Relaxed crystal structures

Ca6GeO8 (Fm-3m), relaxed in r2SCAN:
{"group": "Fm-3m", "cell": {"a": 9.4}, "sites": [["Ca", "24d", 0, 0.25, 0.25], ["Ge", "4a", 0, 0, 0], ["O", "8c", 0.25, 0.25, 0.25], ["O", "24e", 0.2092, 0, 0]]}
